Relaxed structures from a DFT study of interstitial F in amorphous In-Ga-Zn oxide (In:Ga:Zn = 3:2:1)

They can include metastable forms and reference structures, such as a clean host or a free molecule. Learned potentials proposed many of the starting structures, and made any amorphous part.

A periodic cell (FGa24In36O102Zn12, charge -1), relaxed in r2SCAN:
175
Lattice="12.9878 0 0 0 12.9878 0 0 0 12.9878" pbc="T T T"
O 10.19 11.467 0.081
O 0.684 11.751 0.082
In 0.267 4.442 0.197
O 9.005 9.165 0.401
Ga 10.328 0.318 0.472
O 0.598 2.44 0.801
O 12.308 9.468 0.753
In 2.724 11.965 0.814
O 2.906 5.84 0.932
Ga 0.438 8.06 0.967
O 5.406 0.545 1.09
Ga 4.201 4.491 1.054
In 7.351 1.47 1.195
O 10.572 6.79 1.326
O 5.621 5.581 1.41
O 6.589 8.114 1.392
O 7.528 3.587 1.453
O 0.133 6.263 1.482
O 11.585 4.068 1.572
In 8.622 7.482 1.619
In 5.927 10.151 1.597
Ga 12.518 11.186 1.551
O 9.711 1.554 1.772
Zn 9.355 10.483 1.789
O 11.768 12.938 1.865
O 3.92 10.747 1.966
O 7.637 11.274 2.108
In 11.848 2.139 2.272
In 2.064 2.42 2.26
O 4.029 3.211 2.426
Ga 11.53 5.679 2.419
O 1.585 8.329 2.378
O 2.793 0.43 2.603
In 1.966 6.327 2.811
O 10.959 10.609 2.799
O 0.885 10.977 2.852
In 5.592 7.111 3.008
In 4.852 0.682 3.082
O 1.508 4.315 3.077
Ga 7.323 4.405 3.075
O 7.636 6.221 3.175
O 6.962 1.277 3.351
O 8.928 8.401 3.478
O 0.526 1.717 3.575
Zn 9.125 1.731 3.621
O 5.342 9.222 3.593
Zn 10.924 12.336 3.688
Ga 3.867 10.497 3.819
O 3.862 6.328 3.884
Ga 0.898 9.334 3.86
O 12.361 8.155 3.974
In 7.482 12.017 4.043
In 1.33 12.723 4.021
O 8.574 3.531 4.132
Zn 4.098 4.313 4.09
O 5.353 11.831 4.083
O 11.059 5.548 4.204
O 10.999 2.515 4.288
In 10.63 9.158 4.335
O 6.01 4.223 4.409
O 9.303 12.976 4.446
O 2.693 9.156 4.615
Ga 8.252 7.199 4.797
Ga 10.142 4.063 4.935
O 12.403 12.634 4.911
Zn 1.19 4.368 4.962
O 1.248 6.363 5.022
O 2.957 11.736 4.991
O 4.653 1.352 5.116
Zn 12.325 6.795 5.349
O 6.399 7.522 5.292
Ga 6.12 9.371 5.327
O 7.658 10.325 5.332
In 6.623 2.383 5.484
In 12.439 1.723 5.618
O 2.975 3.677 5.574
O 0.367 10.108 5.576
In 2.958 7.349 5.74
O 10.528 10.719 5.685
F 7.026 0.162 5.765
O 1.524 0.951 5.937
Ga 3.11 1.871 5.919
O 8.182 5.679 5.944
O 9.454 8.02 6.049
Zn 4.841 12.28 6.093
O 0.052 3.677 6.296
Ga 12.125 11.359 6.273
Zn 9.151 0.312 6.436
In 6.137 5.607 6.466
O 4.933 10.189 6.456
In 2.153 10.509 6.549
O 8.367 2.11 6.627
O 10.305 4.004 6.802
O 4.086 6.01 6.827
O 11.039 0.677 6.882
In 9.009 9.905 6.948
O 5.7 3.549 7.067
O 11.57 6.433 7.088
Ga 11.954 4.664 7.388
O 2.599 8.659 7.374
In 9.434 6.275 7.509
O 5.609 0.001 7.748
In 3.623 4.146 7.655
O 3.255 1.922 7.781
O 0.164 11.722 7.768
O 8.781 11.913 7.823
O 3.012 11.881 7.918
In 1.595 0.426 8.035
Ga 8.963 3.041 8.064
Zn 4.432 9.658 8.211
O 0.013 1.775 8.381
O 7.373 9.591 8.375
O 10.645 10.007 8.381
Ga 11.332 0.943 8.642
O 6.146 6.202 8.611
O 8.583 4.705 8.722
In 6.802 11.67 8.737
In 5.204 1.718 8.79
O 2.026 4.236 9.046
O 12.152 4.465 9.203
O 9.383 7.547 9.153
Zn 1.839 8.461 9.181
O 7.24 2.365 9.275
O 10.115 2.155 9.358
Ga 0.546 3.233 9.359
O 0.227 7.447 9.406
Ga 9.754 11.373 9.405
O 4.669 3.694 9.546
In 11.381 8.393 9.485
In 6.71 4.426 9.643
O 3.914 8.468 9.664
O 5.08 10.854 9.703
Ga 12.96 11.372 9.654
O 11.258 12.442 9.715
Ga 5.087 7.079 9.783
Ga 8.038 8.624 9.811
O 1.605 10.294 9.837
In 3.203 11.939 10.134
O 1.141 12.873 10.186
O 8.111 12.397 10.305
O 4.395 0.701 10.443
Zn 12.935 5.922 10.497
O 9.089 9.999 10.683
O 6.522 8.017 10.787
O 12.184 10.064 10.777
In 3.115 4.321 10.866
In 8.079 1.464 10.969
O 3.988 6.193 11.022
O 0.253 2.778 11.103
In 11.022 3.041 11.182
In 4.829 9.635 11.43
O 10.994 7.608 11.491
O 6.474 5.032 11.619
O 9.025 3.248 11.72
O 1.43 5.398 11.703
Zn 1.21 10.054 11.8
O 11.562 4.989 11.876
O 3.188 10.877 11.993
In 0.596 0.883 12.139
In 8.152 11.279 12.216
O 11.416 1.237 12.273
O 6.583 2.283 12.254
In 10.778 9.539 12.288
In 4.591 1.491 12.366
Ga 2.895 6.988 12.417
O 1.466 8.171 12.412
Ga 10.336 6.24 12.514
O 3.756 3.429 12.61
O 6.252 10.639 12.587
Ga 7.728 4.173 12.685
In 6.151 6.84 12.674
O 8.469 0.348 12.785
O 2.636 0.763 12.755
O 4.409 8.081 12.768
O 8.51 6 12.904

A periodic cell (FGa24In36O102Zn12, charge -1), relaxed in HSE06:
175
Lattice="12.9878 0 0 0 12.9878 0 0 0 12.9878" pbc="T T T"
O 10.133 11.464 0.074
O 0.722 11.734 0.113
In 0.229 4.413 0.151
O 9.043 9.112 0.43
Ga 10.316 0.305 0.479
O 0.61 2.433 0.794
O 12.315 9.463 0.757
In 2.763 11.989 0.796
O 2.91 5.877 0.921
Ga 4.19 4.513 1.03
Ga 0.443 8.049 0.975
O 5.366 0.573 1.082
In 7.312 1.48 1.183
O 10.554 6.728 1.329
O 5.611 5.603 1.366
O 6.614 8.105 1.406
O 7.524 3.588 1.452
O 11.603 4.03 1.549
O 0.131 6.248 1.46
In 8.635 7.456 1.649
In 5.945 10.127 1.587
Ga 12.543 11.169 1.571
O 9.746 1.546 1.772
Zn 9.348 10.47 1.775
O 3.944 10.759 1.944
O 11.766 12.898 1.862
O 7.63 11.244 2.122
In 11.858 2.107 2.252
In 2.057 2.422 2.262
O 3.997 3.245 2.398
Ga 11.55 5.634 2.393
O 1.561 8.297 2.41
O 2.804 0.438 2.606
In 1.964 6.301 2.802
O 10.939 10.592 2.811
O 0.874 10.96 2.894
In 5.59 7.098 2.986
In 4.861 0.66 3.082
O 1.492 4.308 3.08
Ga 7.347 4.384 3.089
O 7.603 6.208 3.193
O 6.978 1.238 3.306
O 8.934 8.355 3.503
O 0.528 1.682 3.554
Zn 9.12 1.719 3.602
O 5.346 9.216 3.576
Zn 10.941 12.313 3.71
Ga 3.882 10.496 3.788
O 3.869 6.317 3.862
Ga 0.909 9.324 3.892
O 12.358 8.194 4.036
In 7.497 12.021 4.029
In 1.341 12.715 4.021
O 8.617 3.535 4.122
Zn 4.117 4.301 4.086
O 5.373 11.824 4.072
O 11.111 5.513 4.179
O 11.024 2.484 4.261
In 10.607 9.155 4.34
O 6.025 4.155 4.389
O 9.309 12.966 4.45
O 2.726 9.146 4.607
Ga 8.215 7.202 4.825
Ga 10.2 4.033 4.902
O 12.421 12.612 4.938
Zn 1.211 4.366 4.973
O 1.263 6.36 5.018
O 2.981 11.736 4.955
O 4.663 1.352 5.108
Zn 12.333 6.78 5.34
O 6.374 7.54 5.307
Ga 6.116 9.387 5.308
O 7.655 10.337 5.332
In 6.603 2.401 5.53
In 12.449 1.708 5.599
O 2.987 3.66 5.574
O 0.453 10.106 5.63
F 7.016 0.177 5.743
In 2.965 7.333 5.728
O 10.571 10.685 5.711
O 1.536 0.947 5.928
Ga 3.122 1.86 5.923
O 8.138 5.705 5.981
O 9.417 8.032 6.072
Zn 4.904 12.296 6.069
O 0.029 3.666 6.264
Ga 12.18 11.312 6.279
Zn 9.159 0.332 6.435
O 4.926 10.199 6.447
In 6.12 5.64 6.513
In 2.28 10.482 6.51
O 8.331 2.113 6.654
O 10.302 4 6.772
O 4.069 5.988 6.809
O 11.017 0.78 6.876
In 9.007 9.922 6.95
O 5.688 3.587 7.071
O 11.544 6.412 7.063
Ga 11.95 4.654 7.367
O 2.637 8.638 7.367
In 9.427 6.294 7.512
In 3.621 4.133 7.658
O 5.612 0.014 7.754
O 3.26 1.907 7.777
O 0.094 11.778 7.809
O 8.784 11.92 7.826
O 2.974 11.871 7.933
In 1.574 0.409 8.021
Ga 9.016 3.07 8.029
Zn 4.498 9.656 8.225
O 0.034 1.77 8.394
O 7.37 9.619 8.38
O 10.617 10 8.402
Ga 11.343 0.957 8.634
O 6.11 6.199 8.634
O 8.567 4.706 8.699
In 6.813 11.699 8.739
In 5.171 1.706 8.824
O 2.028 4.209 9.046
O 12.177 4.481 9.168
O 9.377 7.554 9.159
Zn 1.823 8.492 9.151
O 10.137 2.192 9.342
O 7.181 2.359 9.303
Ga 0.536 3.231 9.372
O 0.201 7.479 9.405
Ga 9.756 11.381 9.405
O 4.647 3.701 9.547
In 11.364 8.413 9.514
In 6.696 4.413 9.623
O 3.944 8.493 9.675
O 5.092 10.885 9.702
Ga 12.94 11.39 9.677
O 11.23 12.471 9.721
Ga 5.092 7.091 9.825
Ga 8.045 8.647 9.807
O 1.579 10.299 9.862
In 3.186 11.936 10.129
O 1.133 12.871 10.205
O 8.089 12.429 10.305
O 4.369 0.695 10.461
Zn 12.932 5.918 10.459
O 9.07 10.026 10.689
O 6.542 8.026 10.788
O 12.146 10.088 10.789
In 3.101 4.362 10.859
In 8.026 1.48 10.979
O 3.958 6.227 11.039
O 0.193 2.757 11.099
In 10.986 3.009 11.205
In 4.855 9.669 11.419
O 10.974 7.617 11.502
O 6.485 5.052 11.589
O 8.995 3.233 11.722
O 1.379 5.348 11.679
Zn 1.224 10.069 11.822
O 11.507 4.968 11.858
O 3.216 10.896 11.984
In 0.592 0.882 12.142
In 8.141 11.322 12.19
O 11.415 1.216 12.293
O 6.549 2.297 12.268
In 10.771 9.54 12.309
In 4.557 1.521 12.363
O 1.501 8.188 12.444
Ga 10.314 6.238 12.506
Ga 2.96 7.059 12.457
O 3.749 3.457 12.584
O 6.281 10.631 12.591
Ga 7.701 4.172 12.681
In 6.215 6.855 12.67
O 8.447 0.373 12.793
O 2.622 0.775 12.753
O 4.48 8.117 12.76
O 8.486 6.006 12.908
